Relaxed crystal structures

SrHF3 (Pnma), relaxed in r2SCAN+rVV10:
{"group": "Pnma", "cell": {"a": 8.437, "b": 3.962, "c": 6.929}, "sites": [["Sr", "4c", 0.1926, 0.25, 0.0916], ["H", "4c", 0.0022, 0.25, 0.6314], ["F", "4c", 0.1132, 0.25, 0.5644], ["F", "4c", 0.3681, 0.25, 0.7956], ["F", "4c", 0.3972, 0.25, 0.3801]]}

Li2B3O4F3 (P212121), relaxed in r2SCAN+rVV10:
{"group": "P2_12_12_1", "cell": {"a": 4.741, "b": 8.737, "c": 12.2}, "sites": [["Li", "4a", 0.095, 0.1458, 0.1028], ["Li", "4a", 0.1745, 0.2064, 0.5694], ["B", "4a", 0.0117, 0.9201, 0.2683], ["B", "4a", 0.0914, 0.1785, 0.3403], ["B", "4a", 0.1059, 0.4675, 0.0379], ["O", "4a", 0.0287, 0.624, 0.057], ["O", "4a", 0.0531, 0.3651, 0.1294], ["O", "4a", 0.038, 0.8266, 0.1798], ["O", "4a", 0.0553, 0.0725, 0.2505], ["F", "4a", 0.0431, 0.9117, 0.5566], ["F", "4a", 0.1032, 0.5439, 0.5084], ["F", "4a", 0.1098, 0.7971, 0.8532]]}

RbSeO2F (P21/m), relaxed in r2SCAN+rVV10:
{"group": "P2_1/m", "cell": {"a": 4.626, "b": 6.123, "c": 7.134, "beta": 106.38}, "sites": [["Rb", "2e", 0.1712, 0.25, 0.3202], ["Se", "2e", 0.413, 0.25, 0.8556], ["O", "4f", 0.3408, 0.0344, 0.7137], ["F", "2e", 0.8375, 0.25, 0.903]]}

RbSeO2F (Pnma), relaxed in r2SCAN+rVV10:
{"group": "Pnma", "cell": {"a": 8.788, "b": 6.223, "c": 6.535}, "sites": [["Rb", "4c", -0.0098, 0.25, 0.7473], ["Se", "4c", 0.2557, 0.25, 0.2241], ["O", "8d", 0.2712, 0.0392, 0.0734], ["F", "4c", 0.464, 0.25, 0.3191]]}

RbSeO2F (Pnma), relaxed in r2SCAN:
{"group": "Pnma", "cell": {"a": 8.865, "b": 6.287, "c": 6.775}, "sites": [["Rb", "4c", -0.0231, 0.25, 0.743], ["Se", "4c", 0.2635, 0.25, 0.2315], ["O", "8d", 0.2837, 0.0405, 0.0886], ["F", "4c", 0.4646, 0.25, 0.3381]]}

AgBF4 (Pnma), relaxed in r2SCAN+rVV10:
{"group": "Pnma", "cell": {"a": 7.952, "b": 5.185, "c": 6.638}, "sites": [["Ag", "4c", 0.1785, 0.25, 0.1687], ["B", "4c", 0.0687, 0.25, 0.6858], ["F", "4c", 0.2058, 0.25, 0.5546], ["F", "4c", 0.4176, 0.25, 0.9191], ["F", "8d", 0.0777, 0.0297, 0.8102]]}

RbSeO2F (Pnma), relaxed in PBE0:
{"group": "Pnma", "cell": {"a": 8.967, "b": 6.409, "c": 7.139}, "sites": [["Rb", "4c", -0.0489, 0.25, 0.7265], ["Se", "4c", 0.2813, 0.25, 0.2506], ["O", "8d", 0.3073, 0.0446, 0.1191], ["F", "4c", 0.4671, 0.25, 0.3683]]}
